Relaxed structures: I4/mmm In(101) on I4/mcm W2B(101)

11 cells of In(101) on 5 of W2B(101), with [1-3-1] along [010]; the film is strained by −0.1% and −3.4% in the plane and +3.1% along its normal. The learned potential PET-MAD placed the film on the substrate, for up to three pairs of terminations. DFT then relaxed up to 6 Å on each side of the interface, with the rest of the substrate held and the rest of the film rigid, and the same atoms of each slab alone.

The interface (B35In55W70), relaxed in r2SCAN+rVV10:
160
Lattice="-3.3506 4.4143 0 -16.2145 -8.8286 0 0 0 38.4" pbc="T T F"
W -18.514 -4.921 7.033
W -13.93 -4.921 7.033
W -9.347 -4.921 7.033
W -8.115 -0.507 7.033
W -3.532 -0.507 7.033
B -14.091 -7.204 7.143
B -12.859 -2.789 7.143
B -8.276 -2.789 7.143
B -7.043 1.625 7.143
B -2.46 1.625 7.143
W -16.344 -6.675 7.429
W -15.112 -2.261 7.429
W -10.529 -2.261 7.429
W -5.946 -2.26 7.429
W -4.713 2.154 7.429
W -16.347 -4.295 8.583
W -11.764 -4.295 8.583
W -10.532 0.12 8.583
W -5.949 0.12 8.583
W -1.365 0.12 8.583
B -15.289 -8.083 9.008
B -14.056 -3.669 9.008
B -9.473 -3.669 9.008
B -8.241 0.745 9.008
B -3.658 0.745 9.008
W -14.12 -6.046 9.266
W -12.887 -1.631 9.266
W -8.304 -1.631 9.266
W -3.721 -1.631 9.266
W -2.489 2.783 9.266
W -16.439 -6.682 10.482
W -15.206 -2.268 10.482
W -10.623 -2.268 10.482
W -6.04 -2.268 10.482
W -4.807 2.146 10.482
B -15.284 -4.63 10.757
B -10.701 -4.63 10.757
B -9.469 -0.216 10.757
B -4.886 -0.216 10.757
B -3.653 4.199 10.757
W -17.559 -4.064 11.053
W -12.975 -4.064 11.053
W -8.392 -4.064 11.053
W -7.16 0.35 11.053
W -2.577 0.35 11.053
W -14.192 -6.11 12.28
W -12.96 -1.695 12.28
W -8.377 -1.695 12.28
W -3.793 -1.695 12.28
W -2.561 2.719 12.28
B -16.484 -5.554 12.568
B -11.901 -5.554 12.568
B -10.668 -1.14 12.568
B -6.085 -1.14 12.568
B -4.852 3.274 12.568
W -16.565 -7.911 12.856
W -15.333 -3.496 12.856
W -10.749 -3.496 12.856
W -9.517 0.918 12.856
W -4.934 0.918 12.856
W -17.635 -4.105 14.097
W -13.051 -4.101 14.09
W -8.471 -4.102 14.106
W -7.239 0.305 14.107
W -2.652 0.309 14.093
B -17.669 -6.437 14.316
B -13.082 -6.441 14.303
B -11.849 -2.023 14.316
B -7.271 -2.026 14.334
B -6.035 2.385 14.314
W -15.395 -5.928 14.678
W -14.162 -1.519 14.682
W -9.579 -1.511 14.695
W -4.997 -1.518 14.686
W -3.757 2.894 14.684
W -16.687 -7.959 15.838
W -15.464 -3.55 15.847
W -5.046 0.864 15.849
W -10.876 -3.55 15.855
W -9.643 0.874 15.87
B -14.453 -7.457 16.277
B -13.203 -3.055 16.258
B -8.639 -3.042 16.286
B -7.397 1.373 16.267
B -2.799 1.368 16.271
W -13.192 -5.41 16.447
W -17.765 -5.388 16.478
W -11.951 -0.991 16.481
W -7.376 -0.969 16.511
W -2.768 -0.99 16.466
W -15.491 -5.908 17.726
B -14.221 -3.844 17.734
W -14.26 -1.541 17.709
W -5.063 -1.52 17.735
B -3.808 0.569 17.741
W -3.839 2.907 17.738
B -15.465 -8.218 17.769
B -9.674 -3.833 17.779
W -9.681 -1.494 17.758
B -8.424 0.61 17.814
W -11.995 -3.472 18.205
W -7.418 -3.396 18.213
W -16.555 -3.326 18.209
W -1.546 1.004 18.19
W -6.136 1.078 18.178
In -17.677 -5.517 19.795
In -12.136 -1.226 19.805
In -6.956 -1.103 19.913
In -3.92 0.89 20.137
In -14.515 -3.893 20.163
In -15.127 -7.17 20.346
In -12.161 -5.52 20.284
In -9.662 -2.967 20.302
In -1.327 -0.645 20.471
In -7.309 2.151 20.498
In -9.575 0.187 20.628
In -17.73 -5.96 22.9
In -12.536 -1.938 22.913
In -6.867 -1.132 23.004
In -12.11 -5.157 23.208
In -15.114 -3.959 23.175
In -4.172 0.856 23.155
In -14.759 -7.162 23.288
In -9.57 -3.133 23.257
In -1.117 -0.342 23.348
In -7.211 2.054 23.4
In -9.924 0.04 23.47
In -16.676 -7.404 25.991
In -14.032 -5.398 25.991
In -17.029 -4.194 25.991
In -11.389 -3.391 25.991
In -5.748 -2.589 25.991
In -14.386 -2.187 25.991
In -8.745 -1.385 25.991
In -3.105 -0.582 25.991
In -11.742 -0.181 25.991
In -6.102 0.622 25.991
In -3.458 2.628 25.991
In -12.9 -6.862 28.724
In -15.897 -5.658 28.724
In -10.256 -4.856 28.724
In -18.894 -4.454 28.724
In -13.253 -3.652 28.724
In -7.613 -2.849 28.724
In -10.61 -1.645 28.724
In -4.969 -0.843 28.724
In -7.966 0.361 28.724
In -2.326 1.164 28.724
In -5.323 2.368 28.724
In -14.747 -7.133 31.483
In -17.744 -5.929 31.483
In -12.103 -5.127 31.483
In -15.1 -3.923 31.483
In -9.46 -3.12 31.483
In -12.457 -1.916 31.483
In -6.816 -1.114 31.483
In -1.176 -0.311 31.483
In -9.813 0.09 31.483
In -4.173 0.893 31.483
In -7.17 2.097 31.483

The strained slab of I4/mmm In(101) alone (In55), relaxed in r2SCAN+rVV10:
55
Lattice="-3.3506 4.4143 0 -16.2145 -8.8286 0 0 0 24" pbc="T T F"
In -12.981 -6.892 6.395
In -15.978 -5.688 6.395
In -10.337 -4.885 6.395
In -18.975 -4.484 6.395
In -13.334 -3.681 6.395
In -7.694 -2.879 6.395
In -10.691 -1.675 6.395
In -5.05 -0.872 6.395
In -8.047 0.332 6.395
In -2.407 1.135 6.395
In -5.404 2.338 6.395
In -14.829 -7.187 9.178
In -17.826 -5.983 9.178
In -12.186 -5.18 9.178
In -15.183 -3.976 9.178
In -9.542 -3.174 9.178
In -12.539 -1.97 9.178
In -6.899 -1.167 9.178
In -1.258 -0.364 9.178
In -9.896 0.037 9.178
In -4.255 0.84 9.178
In -7.252 2.043 9.178
In -16.699 -7.459 11.982
In -14.055 -5.453 11.982
In -17.052 -4.249 11.982
In -11.412 -3.446 11.982
In -5.771 -2.644 11.982
In -14.409 -2.242 11.982
In -8.768 -1.44 11.982
In -3.128 -0.637 11.982
In -11.765 -0.236 11.982
In -6.125 0.567 11.982
In -3.481 2.573 11.982
In -12.922 -6.917 14.715
In -15.92 -5.713 14.715
In -10.279 -4.911 14.715
In -18.917 -4.509 14.715
In -13.276 -3.707 14.715
In -7.636 -2.904 14.715
In -10.633 -1.7 14.715
In -4.992 -0.898 14.715
In -7.989 0.306 14.715
In -2.349 1.109 14.715
In -5.346 2.313 14.715
In -14.77 -7.188 17.474
In -17.767 -5.984 17.474
In -12.126 -5.182 17.474
In -15.123 -3.978 17.474
In -9.483 -3.175 17.474
In -12.48 -1.971 17.474
In -6.839 -1.169 17.474
In -1.199 -0.366 17.474
In -9.836 0.035 17.474
In -4.196 0.838 17.474
In -7.193 2.042 17.474
